Relaxed structures from a DFT study of Al substituting for Si at the (112)[1-10] symmetric tilt grain boundary in C11b WSi2

They can include metastable forms and reference structures, such as a clean host or a free molecule. Learned potentials proposed many of the starting structures, and made any amorphous part.

A periodic cell (AlSi111W56), relaxed in r2SCAN with the first 20 atoms held:
168
Lattice="9.0838 0 0 4.5419 9.0292 0 0 0 28.2656" pbc="T T T"
W 1.135 0.499 0
W 5.677 0.499 0
W 5.677 5.014 0
W 10.219 5.014 0
Si 3.406 3.992 1.119
Si 7.948 3.992 1.119
Si 7.948 8.506 1.119
Si 12.49 8.506 1.119
Si 5.677 2.716 1.341
Si 10.219 2.716 1.341
Si 5.677 7.231 1.341
Si 10.219 7.231 1.341
Si 5.677 2.716 26.925
Si 10.219 2.716 26.925
Si 5.677 7.231 26.925
Si 10.219 7.231 26.925
Si 3.406 3.992 27.147
Si 7.948 3.992 27.147
Si 7.948 8.506 27.147
Si 12.49 8.506 27.147
W 3.406 1.678 2.21
W 7.948 1.678 2.209
W 3.406 6.193 2.209
W 7.948 6.193 2.21
Si 1.135 0.54 2.764
Si 5.677 0.54 2.764
Si 5.677 5.055 2.764
Si 10.219 5.055 2.764
Si 3.406 3.943 3.557
Si 7.948 3.943 3.556
Si 7.948 8.458 3.556
Si 12.489 8.458 3.555
W 5.676 2.807 4.095
W 10.219 2.807 4.095
W 5.677 7.321 4.095
W 10.219 7.321 4.095
Si 3.406 1.686 4.759
Si 7.948 1.685 4.759
Si 3.406 6.2 4.758
Si 7.948 6.2 4.759
Si 1.135 0.547 5.423
Si 5.676 0.547 5.423
Si 5.677 5.06 5.423
Si 10.218 5.06 5.423
W 3.405 3.947 6.103
W 7.947 3.945 6.099
W 7.947 8.46 6.101
W 12.489 8.461 6.098
Si 5.676 2.825 6.723
Si 10.218 2.825 6.723
Si 5.677 7.339 6.719
Si 10.218 7.339 6.719
Si 3.406 1.69 7.413
Si 7.947 1.687 7.415
Si 3.405 6.202 7.409
Si 7.947 6.2 7.413
W 1.135 0.565 8.02
W 5.676 0.565 8.02
W 5.68 5.08 8.02
W 10.215 5.08 8.02
Si 3.405 3.973 8.728
Si 7.947 3.961 8.709
Si 7.947 8.482 8.714
Si 12.489 8.482 8.704
Si 5.663 2.825 9.389
Si 10.231 2.825 9.389
Si 5.68 7.343 9.372
Si 10.214 7.343 9.372
W 3.405 1.67 10.017
W 7.947 1.699 10.017
W 7.947 6.213 10.03
W 3.405 6.251 10.008
Si 1.13 0.564 10.577
Si 5.681 0.564 10.577
Si 5.664 5.082 10.572
Si 10.23 5.082 10.572
Al 3.405 4.004 11.398
Si 7.947 3.971 11.365
Si 7.947 8.482 11.37
Si 12.489 8.486 11.366
W 5.718 2.808 11.937
W 10.176 2.808 11.937
W 5.681 7.345 11.924
W 10.212 7.345 11.924
Si 3.405 1.812 12.773
Si 7.947 1.793 12.794
Si 3.405 6.313 12.793
Si 7.947 6.303 12.794
Si 1.136 0.511 13.013
Si 5.672 0.512 13.013
Si 5.652 5.019 13.001
Si 10.243 5.019 13.001
W 7.946 4.013 14.147
W 7.946 8.525 14.138
W 12.488 8.52 14.141
W 3.404 4.009 14.192
Si 5.682 5.031 15.248
Si 10.21 5.031 15.247
Si 1.134 0.517 15.253
Si 5.676 0.517 15.253
Si 3.405 1.787 15.477
Si 7.947 1.793 15.472
Si 3.405 6.306 15.482
Si 7.947 6.308 15.47
W 5.676 7.347 16.35
W 10.217 7.347 16.35
W 5.676 2.83 16.352
W 10.217 2.83 16.352
Si 3.405 3.97 16.898
Si 7.947 3.969 16.897
Si 7.947 8.482 16.898
Si 12.488 8.483 16.899
Si 1.134 0.567 17.691
Si 5.676 0.567 17.691
Si 5.676 5.082 17.689
Si 10.218 5.082 17.689
W 3.405 1.702 18.237
W 7.947 1.702 18.238
W 3.405 6.218 18.242
W 7.947 6.217 18.238
Si 5.676 2.824 18.894
Si 10.218 2.825 18.894
Si 5.676 7.339 18.895
Si 10.218 7.339 18.895
Si 3.405 3.964 19.557
Si 7.947 3.964 19.557
Si 7.947 8.479 19.557
Si 12.489 8.479 19.558
W 1.135 0.564 20.242
W 5.676 0.564 20.242
W 5.676 5.078 20.242
W 10.218 5.078 20.242
Si 3.405 1.685 20.853
Si 7.947 1.686 20.853
Si 3.405 6.201 20.853
Si 7.947 6.2 20.852
Si 5.676 2.824 21.548
Si 10.218 2.824 21.548
Si 5.676 7.338 21.548
Si 10.218 7.338 21.548
W 3.405 3.945 22.163
W 7.947 3.945 22.163
W 7.947 8.46 22.163
W 12.489 8.46 22.163
Si 1.135 0.545 22.844
Si 5.677 0.545 22.844
Si 5.677 5.059 22.844
Si 10.218 5.059 22.844
Si 3.406 1.685 23.507
Si 7.948 1.685 23.507
Si 3.406 6.199 23.507
Si 7.948 6.199 23.507
W 5.677 2.806 24.169
W 10.219 2.806 24.169
W 5.677 7.32 24.169
W 10.219 7.32 24.169
Si 3.406 3.942 24.71
Si 7.948 3.942 24.71
Si 7.948 8.457 24.71
Si 12.49 8.457 24.71
Si 1.135 0.54 25.503
Si 5.677 0.54 25.503
Si 5.677 5.054 25.503
Si 10.219 5.054 25.503
W 3.406 1.677 26.054
W 7.948 1.677 26.054
W 3.406 6.192 26.054
W 7.948 6.192 26.054

A periodic cell (AlSi111W56), relaxed in r2SCAN with the first 20 atoms held:
168
Lattice="9.0838 0 0 4.5419 9.0292 0 0 0 28.2656" pbc="T T T"
W 1.135 0.499 0
W 5.677 0.499 0
W 5.677 5.014 0
W 10.219 5.014 0
Si 3.406 3.992 1.119
Si 7.948 3.992 1.119
Si 7.948 8.506 1.119
Si 12.49 8.506 1.119
Si 5.677 2.716 1.341
Si 10.219 2.716 1.341
Si 5.677 7.231 1.341
Si 10.219 7.231 1.341
Si 5.677 2.716 26.925
Si 10.219 2.716 26.925
Si 5.677 7.231 26.925
Si 10.219 7.231 26.925
Si 3.406 3.992 27.147
Si 7.948 3.992 27.147
Si 7.948 8.506 27.147
Si 12.49 8.506 27.147
W 3.406 1.678 2.209
W 7.948 1.678 2.209
W 3.406 6.193 2.21
W 7.948 6.193 2.21
Si 1.135 0.54 2.763
Si 5.677 0.54 2.763
Si 5.677 5.055 2.763
Si 10.219 5.055 2.763
Si 3.406 3.943 3.556
Si 7.948 3.943 3.555
Si 7.948 8.457 3.555
Si 12.489 8.457 3.555
W 5.677 2.806 4.095
W 10.219 2.806 4.095
W 5.677 7.321 4.095
W 10.219 7.321 4.095
Si 3.406 1.685 4.758
Si 7.948 1.685 4.757
Si 3.406 6.2 4.758
Si 7.948 6.2 4.758
Si 1.135 0.545 5.422
Si 5.676 0.545 5.422
Si 5.677 5.06 5.422
Si 10.219 5.06 5.422
W 3.406 3.946 6.099
W 7.947 3.946 6.099
W 7.947 8.46 6.1
W 12.489 8.459 6.1
Si 5.676 2.824 6.717
Si 10.219 2.824 6.717
Si 5.676 7.339 6.718
Si 10.218 7.339 6.718
Si 3.405 1.688 7.414
Si 7.947 1.686 7.411
Si 3.406 6.2 7.413
Si 7.947 6.201 7.412
W 1.133 0.562 8.02
W 5.678 0.562 8.02
W 5.677 5.081 8.02
W 10.217 5.081 8.02
Si 3.405 3.965 8.712
Si 7.947 3.966 8.708
Si 7.947 8.478 8.711
Si 12.489 8.477 8.709
Si 5.679 2.827 9.365
Si 10.215 2.827 9.365
Si 5.676 7.34 9.374
Si 10.218 7.34 9.373
W 3.405 1.705 9.995
W 7.947 1.694 10.013
W 3.405 6.21 10.031
W 7.947 6.22 10.027
Si 1.145 0.574 10.58
Si 5.666 0.574 10.579
Si 5.673 5.08 10.575
Si 10.221 5.08 10.575
Si 3.405 3.941 11.393
Si 7.947 3.97 11.354
Si 7.947 8.493 11.393
Si 12.489 8.484 11.361
W 5.715 2.845 11.907
W 10.178 2.845 11.907
W 5.669 7.344 11.918
W 10.225 7.344 11.918
Al 3.405 1.774 12.814
Si 7.947 1.794 12.788
Si 3.405 6.309 12.793
Si 7.947 6.301 12.785
Si 1.126 0.518 13.007
Si 5.683 0.518 13.007
Si 5.672 5.033 13.011
Si 10.221 5.033 13.011
W 7.946 4.011 14.14
W 12.488 8.53 14.134
W 3.404 4.052 14.174
W 7.946 8.486 14.165
Si 1.146 0.512 15.253
Si 5.664 0.512 15.253
Si 5.678 5.033 15.256
Si 10.215 5.033 15.256
Si 3.405 1.801 15.467
Si 7.947 1.792 15.473
Si 3.405 6.314 15.478
Si 7.947 6.3 15.481
W 5.679 2.83 16.354
W 10.215 2.83 16.354
W 5.674 7.346 16.355
W 10.219 7.346 16.355
Si 3.405 3.971 16.898
Si 7.947 3.968 16.898
Si 7.947 8.484 16.902
Si 12.489 8.485 16.899
Si 1.132 0.567 17.692
Si 5.678 0.567 17.692
Si 5.675 5.082 17.692
Si 10.219 5.082 17.692
W 3.405 1.703 18.241
W 7.947 1.702 18.241
W 3.405 6.218 18.246
W 7.947 6.217 18.241
Si 5.677 2.825 18.895
Si 10.217 2.825 18.895
Si 5.676 7.339 18.898
Si 10.218 7.339 18.898
Si 3.405 3.965 19.558
Si 7.947 3.964 19.558
Si 7.947 8.479 19.559
Si 12.489 8.479 19.558
W 1.135 0.564 20.244
W 5.676 0.564 20.244
W 5.677 5.078 20.245
W 10.218 5.078 20.245
Si 3.406 1.687 20.853
Si 7.947 1.686 20.854
Si 3.406 6.201 20.854
Si 7.947 6.2 20.854
Si 5.676 2.824 21.549
Si 10.218 2.824 21.549
Si 5.676 7.338 21.55
Si 10.218 7.338 21.55
W 3.406 3.945 22.165
W 7.947 3.945 22.165
W 7.947 8.46 22.165
W 12.489 8.46 22.165
Si 1.135 0.545 22.845
Si 5.677 0.545 22.845
Si 5.677 5.059 22.845
Si 10.219 5.059 22.845
Si 3.406 1.685 23.508
Si 7.948 1.685 23.508
Si 3.406 6.2 23.508
Si 7.948 6.2 23.508
W 5.677 2.806 24.17
W 10.219 2.806 24.17
W 5.677 7.321 24.17
W 10.219 7.321 24.17
Si 3.406 3.942 24.711
Si 7.948 3.942 24.711
Si 7.948 8.457 24.71
Si 12.49 8.457 24.711
Si 1.135 0.54 25.503
Si 5.677 0.54 25.503
Si 5.677 5.055 25.503
Si 10.219 5.055 25.503
W 3.406 1.678 26.055
W 7.948 1.678 26.055
W 3.406 6.192 26.055
W 7.948 6.192 26.055

A periodic cell (AlSi111W56), relaxed in r2SCAN with the first 20 atoms held:
168
Lattice="9.0838 0 0 4.5419 9.0292 0 0 0 28.2656" pbc="T T T"
W 1.135 0.499 0
W 5.677 0.499 0
W 5.677 5.014 0
W 10.219 5.014 0
Si 3.406 3.992 1.119
Si 7.948 3.992 1.119
Si 7.948 8.506 1.119
Si 12.49 8.506 1.119
Si 5.677 2.716 1.341
Si 10.219 2.716 1.341
Si 5.677 7.231 1.341
Si 10.219 7.231 1.341
Si 5.677 2.716 26.925
Si 10.219 2.716 26.925
Si 5.677 7.231 26.925
Si 10.219 7.231 26.925
Si 3.406 3.992 27.147
Si 7.948 3.992 27.147
Si 7.948 8.506 27.147
Si 12.49 8.506 27.147
W 3.406 1.678 2.213
W 7.948 1.678 2.213
W 3.406 6.192 2.212
W 7.948 6.192 2.212
Si 1.135 0.541 2.768
Si 5.677 0.54 2.764
Si 5.677 5.056 2.765
Si 10.219 5.055 2.765
Si 3.406 3.942 3.558
Si 7.948 3.942 3.558
Si 7.947 8.458 3.559
Si 12.49 8.458 3.559
W 5.677 2.807 4.097
W 10.219 2.806 4.101
W 5.677 7.321 4.099
W 10.219 7.321 4.099
Si 3.406 1.686 4.762
Si 7.948 1.686 4.762
Si 3.406 6.2 4.76
Si 7.948 6.2 4.76
Si 1.135 0.547 5.437
Si 5.677 0.545 5.424
Si 5.677 5.061 5.426
Si 10.219 5.06 5.425
W 3.405 3.945 6.105
W 7.948 3.945 6.105
W 7.946 8.462 6.106
W 12.491 8.461 6.106
Si 5.677 2.823 6.718
Si 10.218 2.824 6.725
Si 5.676 7.342 6.718
Si 10.218 7.34 6.721
Si 3.405 1.685 7.417
Si 7.948 1.685 7.417
Si 3.405 6.204 7.415
Si 7.948 6.204 7.415
W 5.676 0.564 8.022
W 5.676 5.078 8.023
W 10.218 5.079 8.024
W 1.135 0.567 8.053
Si 3.405 3.966 8.715
Si 7.948 3.966 8.715
Si 7.944 8.486 8.726
Si 12.493 8.486 8.726
Si 5.677 7.348 9.334
Si 5.676 2.824 9.372
Si 10.218 2.807 9.373
Si 10.218 7.34 9.37
W 3.406 1.704 10.039
W 7.947 1.704 10.039
W 3.404 6.224 10.025
W 7.949 6.224 10.024
Si 5.676 0.558 10.57
Si 5.677 5.091 10.588
Si 10.218 5.082 10.572
Si 1.135 0.587 10.75
Si 3.408 3.971 11.367
Si 7.944 3.971 11.367
Si 7.924 8.494 11.391
Si 12.512 8.494 11.392
W 5.676 2.828 11.906
W 10.218 2.885 11.916
W 5.677 7.274 11.887
W 10.218 7.345 11.918
Si 3.384 1.753 12.75
Si 7.969 1.753 12.751
Si 3.37 6.275 12.765
Si 7.982 6.275 12.765
Si 5.676 0.536 12.996
Si 5.676 5.014 13.009
Si 10.218 5.05 13.014
Al 1.136 1.534 14.133
W 3.387 4.001 14.133
W 7.964 4 14.133
Si 5.675 8.116 14.133
W 8.085 8.478 14.132
W 12.348 8.478 14.133
Si 5.676 0.536 15.269
Si 5.676 5.014 15.257
Si 10.217 5.05 15.252
Si 3.384 1.753 15.516
Si 7.968 1.753 15.514
Si 3.37 6.275 15.501
Si 7.982 6.275 15.501
W 10.217 2.885 16.349
W 10.217 7.345 16.348
W 5.676 2.828 16.359
W 5.676 7.274 16.379
Si 3.408 3.971 16.899
Si 7.944 3.97 16.899
Si 7.923 8.494 16.874
Si 12.511 8.494 16.874
Si 1.134 0.587 17.516
Si 5.676 0.558 17.695
Si 5.676 5.091 17.678
Si 10.218 5.082 17.694
W 3.405 1.703 18.227
W 7.947 1.703 18.227
W 3.403 6.224 18.241
W 7.949 6.224 18.241
Si 5.676 2.824 18.893
Si 10.218 2.807 18.893
Si 5.676 7.348 18.932
Si 10.218 7.339 18.896
Si 7.944 8.486 19.54
Si 12.492 8.486 19.54
Si 3.405 3.966 19.551
Si 7.948 3.966 19.551
W 1.134 0.567 20.212
W 5.676 0.564 20.244
W 5.676 5.078 20.243
W 10.218 5.079 20.242
Si 3.405 1.685 20.849
Si 7.947 1.685 20.849
Si 3.405 6.204 20.851
Si 7.948 6.204 20.851
Si 5.676 2.823 21.548
Si 10.218 2.824 21.541
Si 5.676 7.342 21.548
Si 10.218 7.339 21.545
W 3.405 3.945 22.16
W 7.948 3.945 22.16
W 7.946 8.461 22.16
W 12.491 8.461 22.16
Si 1.135 0.547 22.828
Si 5.677 0.545 22.841
Si 5.677 5.061 22.84
Si 10.218 5.06 22.841
Si 3.405 1.686 23.504
Si 7.948 1.686 23.504
Si 3.406 6.2 23.505
Si 7.948 6.2 23.505
W 5.677 2.807 24.168
W 10.219 2.806 24.165
W 5.677 7.321 24.167
W 10.219 7.321 24.167
Si 3.406 3.942 24.708
Si 7.948 3.942 24.708
Si 7.947 8.458 24.707
Si 12.49 8.458 24.707
Si 1.135 0.541 25.497
Si 5.677 0.54 25.501
Si 5.677 5.055 25.5
Si 10.219 5.054 25.5
W 3.406 1.678 26.053
W 7.948 1.678 26.053
W 3.406 6.192 26.054
W 7.949 6.192 26.054

A periodic cell (AlSi111W56), relaxed in r2SCAN with the first 20 atoms held:
168
Lattice="9.0838 0 0 4.5419 9.0292 0 0 0 28.2656" pbc="T T T"
W 1.135 0.499 0
W 5.677 0.499 0
W 5.677 5.014 0
W 10.219 5.014 0
Si 3.406 3.992 1.119
Si 7.948 3.992 1.119
Si 7.948 8.506 1.119
Si 12.49 8.506 1.119
Si 5.677 2.716 1.341
Si 10.219 2.716 1.341
Si 5.677 7.231 1.341
Si 10.219 7.231 1.341
Si 5.677 2.716 26.925
Si 10.219 2.716 26.925
Si 5.677 7.231 26.925
Si 10.219 7.231 26.925
Si 3.406 3.992 27.147
Si 7.948 3.992 27.147
Si 7.948 8.506 27.147
Si 12.49 8.506 27.147
W 3.406 1.678 2.209
W 7.947 1.678 2.209
W 3.406 6.193 2.209
W 7.948 6.193 2.209
Si 1.135 0.54 2.764
Si 5.677 0.541 2.765
Si 5.677 5.055 2.764
Si 10.219 5.056 2.765
Si 3.406 3.944 3.556
Si 7.948 3.944 3.556
Si 7.947 8.458 3.557
Si 12.49 8.458 3.557
W 5.677 2.807 4.094
W 10.219 2.807 4.091
W 5.677 7.321 4.093
W 10.219 7.321 4.095
Si 3.406 1.686 4.759
Si 7.948 1.686 4.759
Si 3.406 6.201 4.76
Si 7.948 6.201 4.76
Si 1.135 0.548 5.421
Si 5.677 0.546 5.423
Si 5.677 5.061 5.423
Si 10.218 5.061 5.423
W 3.407 3.949 6.099
W 7.946 3.949 6.099
W 7.951 8.459 6.101
W 12.486 8.459 6.101
Si 5.676 2.824 6.719
Si 10.218 2.825 6.72
Si 5.676 7.337 6.717
Si 10.218 7.339 6.722
Si 3.408 1.691 7.411
Si 7.945 1.691 7.411
Si 3.405 6.204 7.416
Si 7.948 6.204 7.416
W 1.135 0.565 7.981
W 5.676 0.559 8.018
W 5.676 5.083 8.024
W 10.218 5.074 8.024
Si 3.402 3.964 8.709
Si 7.951 3.964 8.709
Si 7.932 8.49 8.723
Si 12.505 8.49 8.723
Si 5.676 2.828 9.375
Si 10.218 2.801 9.391
Si 5.676 7.326 9.378
Si 10.218 7.34 9.373
W 3.443 1.725 10.02
W 7.91 1.725 10.02
W 3.399 6.214 10.032
W 7.954 6.214 10.032
Al 1.134 0.54 10.567
Si 5.676 0.564 10.576
Si 5.676 5.081 10.58
Si 10.218 5.073 10.574
Si 3.407 3.972 11.367
Si 7.945 3.972 11.367
Si 7.94 8.483 11.374
Si 12.496 8.484 11.374
W 5.676 2.831 11.932
W 10.218 2.854 11.944
W 5.676 7.317 11.946
W 10.218 7.348 11.924
Si 3.395 1.791 12.779
Si 7.958 1.791 12.779
Si 3.403 6.306 12.795
Si 7.949 6.306 12.795
Si 1.135 0.507 13.013
Si 5.676 0.519 13.013
Si 5.676 5.024 13.018
Si 10.218 5.039 13.014
W 3.405 4.007 14.143
W 7.945 4.007 14.143
W 7.948 8.522 14.148
W 12.486 8.522 14.148
Si 1.133 0.514 15.252
Si 5.676 0.513 15.253
Si 5.676 5.029 15.256
Si 10.218 5.027 15.253
Si 3.406 1.79 15.473
Si 7.946 1.79 15.473
Si 3.404 6.303 15.475
Si 7.948 6.303 15.475
W 5.676 2.829 16.351
W 10.218 2.828 16.35
W 5.676 7.343 16.352
W 10.218 7.343 16.351
Si 3.405 3.967 16.898
Si 7.946 3.967 16.898
Si 7.947 8.481 16.898
Si 12.488 8.481 16.899
Si 1.134 0.565 17.691
Si 5.676 0.565 17.691
Si 5.676 5.079 17.692
Si 10.218 5.079 17.691
W 3.405 1.701 18.238
W 7.947 1.701 18.238
W 3.405 6.215 18.238
W 7.947 6.215 18.238
Si 5.676 2.822 18.895
Si 10.218 2.822 18.895
Si 5.676 7.337 18.895
Si 10.218 7.337 18.895
Si 3.405 3.962 19.558
Si 7.947 3.962 19.558
Si 7.947 8.477 19.558
Si 12.489 8.477 19.558
W 1.135 0.562 20.242
W 5.676 0.562 20.242
W 5.676 5.077 20.242
W 10.218 5.077 20.242
Si 3.405 1.684 20.853
Si 7.947 1.684 20.853
Si 3.406 6.199 20.853
Si 7.947 6.199 20.853
Si 5.676 2.822 21.549
Si 10.218 2.822 21.549
Si 5.676 7.337 21.549
Si 10.218 7.337 21.549
W 3.406 3.944 22.163
W 7.947 3.944 22.163
W 7.948 8.458 22.163
W 12.489 8.458 22.163
Si 1.135 0.544 22.844
Si 5.677 0.543 22.844
Si 5.677 5.058 22.844
Si 10.219 5.058 22.844
Si 3.406 1.684 23.507
Si 7.948 1.684 23.507
Si 3.406 6.199 23.507
Si 7.948 6.199 23.507
W 5.677 2.805 24.169
W 10.219 2.805 24.169
W 5.677 7.32 24.168
W 10.219 7.32 24.168
Si 3.406 3.942 24.71
Si 7.948 3.942 24.71
Si 7.948 8.456 24.71
Si 12.49 8.456 24.71
Si 1.135 0.539 25.503
Si 5.677 0.539 25.503
Si 5.677 5.054 25.503
Si 10.219 5.054 25.503
W 3.406 1.677 26.054
W 7.948 1.677 26.054
W 3.406 6.192 26.054
W 7.948 6.192 26.054

A slab (AlSi111W56), relaxed in r2SCAN with the first 20 atoms held:
168
Lattice="9.0838 0 0 4.5419 9.0292 0 0 0 40.47" pbc="T T F"
Si 5.676 2.762 17.906
Si 10.218 2.762 17.906
Si 5.676 7.276 17.906
Si 10.218 7.276 17.906
Si 3.405 4.038 18.129
Si 7.947 4.038 18.129
Si 7.947 8.552 18.129
Si 12.489 8.552 18.129
W 1.134 0.542 19.252
W 5.676 0.542 19.252
W 5.676 5.057 19.252
W 10.218 5.057 19.252
Si 3.405 4.036 20.371
Si 7.947 4.036 20.371
Si 7.947 8.551 20.371
Si 12.489 8.551 20.371
Si 5.676 2.761 20.596
Si 10.218 2.761 20.596
Si 5.676 7.275 20.596
Si 10.218 7.275 20.596
Si 3.406 2.153 6.506
Si 3.406 6.712 6.507
Si 7.948 6.758 6.484
Si 7.948 2.111 6.554
W 5.654 2.769 7.356
W 10.242 2.769 7.356
W 5.674 7.318 7.382
W 10.221 7.318 7.382
Al 7.948 4.129 7.806
Si 3.406 3.986 7.967
Si 7.948 8.519 8.002
Si 12.49 8.517 7.974
Si 1.131 0.58 8.491
Si 5.681 0.579 8.491
Si 5.684 5.091 8.5
Si 10.212 5.091 8.5
W 3.406 1.731 9.263
W 7.948 1.702 9.268
W 3.406 6.241 9.26
W 7.948 6.288 9.29
Si 5.695 2.847 9.866
Si 10.201 2.848 9.866
Si 5.673 7.366 9.891
Si 10.222 7.366 9.891
Si 3.406 3.986 10.531
Si 7.948 4.006 10.482
Si 7.948 8.508 10.548
Si 12.49 8.513 10.529
W 1.137 0.603 11.215
W 5.675 0.603 11.215
W 5.671 5.116 11.21
W 10.224 5.116 11.21
Si 3.406 1.727 11.841
Si 7.947 1.731 11.838
Si 3.406 6.24 11.839
Si 7.947 6.236 11.848
Si 5.678 2.86 12.522
Si 10.217 2.86 12.522
Si 5.676 7.374 12.53
Si 10.219 7.374 12.53
W 7.947 3.991 13.145
W 3.406 3.989 13.152
W 7.947 8.505 13.157
W 12.489 8.504 13.152
Si 1.134 0.593 13.814
Si 5.677 0.593 13.814
Si 5.676 5.104 13.815
Si 10.219 5.104 13.815
Si 3.405 1.727 14.492
Si 7.947 1.727 14.491
Si 3.406 6.242 14.491
Si 7.947 6.241 14.492
W 5.677 2.852 15.152
W 10.217 2.852 15.152
W 5.676 7.366 15.152
W 10.218 7.366 15.152
Si 3.405 3.988 15.691
Si 7.947 3.988 15.688
Si 7.947 8.502 15.694
Si 12.489 8.503 15.692
Si 1.134 0.586 16.48
Si 5.677 0.586 16.48
Si 5.676 5.1 16.48
Si 10.218 5.1 16.48
W 3.405 1.722 17.041
W 7.947 1.722 17.04
W 3.405 6.237 17.04
W 7.947 6.236 17.04
W 3.405 1.721 21.464
W 7.947 1.721 21.464
W 3.405 6.235 21.464
W 7.947 6.235 21.464
Si 1.134 0.585 22.017
Si 5.676 0.585 22.017
Si 5.676 5.099 22.018
Si 10.218 5.099 22.018
Si 3.405 3.987 22.809
Si 7.947 3.987 22.809
Si 7.947 8.502 22.808
Si 12.489 8.502 22.808
W 5.676 2.852 23.352
W 10.218 2.852 23.352
W 5.676 7.366 23.352
W 10.218 7.366 23.352
Si 3.405 1.73 24.01
Si 7.947 1.73 24.01
Si 3.405 6.245 24.01
Si 7.947 6.245 24.01
Si 1.134 0.592 24.683
Si 5.676 0.592 24.683
Si 5.676 5.107 24.683
Si 10.218 5.107 24.683
W 3.405 3.993 25.355
W 7.947 3.993 25.355
W 7.947 8.507 25.355
W 12.489 8.507 25.355
Si 5.676 2.869 25.974
Si 10.218 2.869 25.974
Si 5.676 7.384 25.974
Si 10.218 7.384 25.974
Si 3.405 1.732 26.659
Si 7.947 1.732 26.659
Si 3.405 6.246 26.659
Si 7.947 6.246 26.659
W 1.134 0.613 27.293
W 5.676 0.613 27.293
W 5.676 5.128 27.293
W 10.218 5.128 27.293
Si 3.405 4.001 27.956
Si 7.947 4.001 27.956
Si 7.947 8.516 27.956
Si 12.489 8.516 27.956
Si 5.676 2.864 28.62
Si 10.218 2.864 28.62
Si 5.676 7.379 28.62
Si 10.218 7.379 28.62
W 3.405 1.742 29.258
W 7.947 1.742 29.258
W 3.405 6.257 29.258
W 7.947 6.257 29.258
Si 1.134 0.618 29.921
Si 5.676 0.618 29.921
Si 5.676 5.133 29.921
Si 10.218 5.133 29.921
Si 3.405 3.991 30.585
Si 7.947 3.991 30.585
Si 7.947 8.506 30.585
Si 12.489 8.506 30.585
W 5.676 2.877 31.2
W 10.218 2.877 31.2
W 5.676 7.392 31.2
W 10.218 7.392 31.2
Si 3.405 1.74 31.983
Si 7.947 1.74 31.983
Si 3.405 6.255 31.983
Si 7.947 6.255 31.983
Si 1.134 0.633 32.475
Si 5.676 0.633 32.475
Si 5.676 5.148 32.475
Si 10.218 5.148 32.475
W 3.405 3.952 33.092
W 7.947 3.952 33.092
W 7.947 8.467 33.092
W 12.489 8.467 33.092
Si 5.676 3.355 33.964
Si 10.217 3.355 33.964
Si 5.676 7.87 33.964
Si 10.218 7.87 33.964
